Relaxed crystal structures

Cu3AsS4 (Pmn21), relaxed in r2SCAN:
{"group": "Pmn2_1", "cell": {"a": 7.372, "b": 6.407, "c": 6.122}, "sites": [["As", "2a", 0, 0.83, 0], ["Cu", "2a", 0, 0.16, 0.5022], ["Cu", "4b", 0.2495, 0.3282, 1.0068], ["S", "2a", 0, 0.8273, 0.3671], ["S", "2a", 0, 0.1579, 0.8742], ["S", "4b", 0.2508, 0.3378, 0.377]]}

LiCu5As2S8 (Pm), relaxed in r2SCAN:
{"group": "Pm", "cell": {"a": 6.409, "b": 7.485, "c": 6.142, "beta": 90.03}, "sites": [["As", "1a", 0.827, 0, 0], ["As", "1b", 0.172, 0.5, 0.4952], ["Li", "1a", 0.1548, 0, 0.4967], ["Cu", "1b", 0.8418, 0.5, -0.0019], ["Cu", "2c", 0.3296, 0.2523, 0.0016], ["Cu", "2c", 0.6735, 0.2548, 0.5062], ["S", "1a", 0.8052, 0, 0.3613], ["S", "1b", 0.1748, 0.5, 0.8621], ["S", "1a", 0.1572, 0, 0.891], ["S", "1b", 0.844, 0.5, 0.3705], ["S", "2c", 0.3409, 0.263, 0.3718], ["S", "2c", 0.6644, 0.2492, 0.8746]]}

NaCu5As2S8 (Pm), relaxed in r2SCAN:
{"group": "Pm", "cell": {"a": 6.431, "b": 7.689, "c": 6.189, "beta": 89.9}, "sites": [["As", "1a", 0.822, 0, 0], ["As", "1b", 0.18, 0.5, 0.4857], ["Na", "1a", 0.1463, 0, 0.4961], ["Cu", "1b", 0.8453, 0.5, -0.009], ["Cu", "2c", 0.3354, 0.2595, -0.0088], ["Cu", "2c", 0.6823, 0.2628, 0.5037], ["S", "1a", 0.7571, 0, 0.351], ["S", "1b", 0.1775, 0.5, 0.8532], ["S", "1a", 0.1617, 0, 0.9287], ["S", "1b", 0.8508, 0.5, 0.3633], ["S", "2c", 0.3521, 0.2764, 0.3619], ["S", "2c", 0.6702, 0.2496, 0.8682]]}

Cu5SiAsS7 (P21), relaxed in r2SCAN:
{"group": "P2_1", "cell": {"a": 6.36, "b": 6.088, "c": 13.273, "beta": 104.07}, "sites": [["Si", "2a", 0.0476, 0, 0.9274], ["Cu", "2a", 0.6216, 0.0294, 0.0755], ["Cu", "2a", 0.182, 0.0301, 0.2103], ["As", "2a", 0.7577, 0.024, 0.3592], ["Cu", "2a", 0.3264, 0.0285, 0.498], ["Cu", "2a", 0.9185, 0.0282, 0.6445], ["Cu", "2a", 0.4694, 0.0312, 0.7882], ["S", "2a", 0.0491, 0.3716, 0.9352], ["S", "2a", 0.6329, 0.403, 0.067], ["S", "2a", 0.1838, 0.4061, 0.2073], ["S", "2a", 0.7504, 0.3917, 0.3567], ["S", "2a", 0.3346, 0.4, 0.4979], ["S", "2a", 0.9141, 0.3991, 0.6469], ["S", "2a", 0.4792, 0.3995, 0.7839]]}

Cu3VSe4 (P-43m), relaxed in r2SCANh:
{"group": "P-43m", "cell": {"a": 5.595}, "sites": [["V", "1a", 0, 0, 0], ["Cu", "3d", 0.5, 0, 0], ["Se", "4e", 0.2407, 0.2407, 0.2407]]}

Cu3VSe2S2 (Cmm2), relaxed in r2SCANh:
{"group": "Cmm2", "cell": {"a": 7.91, "b": 7.627, "c": 5.492}, "sites": [["V", "2a", 0, 0, 0], ["Cu", "2a", 0, 0, 0.4926], ["Cu", "4c", 0.25, 0.25, 0.0093], ["S", "4d", 0.2255, 0, 0.2321], ["Se", "4e", 0, 0.2503, 0.7572]]}

Cu3VSe4 (Fmm2), relaxed in r2SCAN:
{"group": "Fmm2", "cell": {"a": 7.86, "b": 7.814, "c": 10.972}, "sites": [["V", "4a", 0, 0, 0], ["Cu", "8b", 0.25, 0.25, 0.0004], ["Cu", "4a", 0, 0, 0.251], ["Se", "8d", 0.2443, 0, 0.1253], ["Se", "8c", 0, 0.2396, 0.8754]]}

Cu3VSe4 (I-42m), relaxed in r2SCAN:
{"group": "I-42m", "cell": {"a": 5.522, "c": 10.87}, "sites": [["V", "2a", 0, 0, 0], ["Cu", "2b", 0, 0, 0.5], ["Cu", "4d", 0, 0.5, 0.25], ["Se", "8i", 0.2428, 0.2428, 0.1229]]}
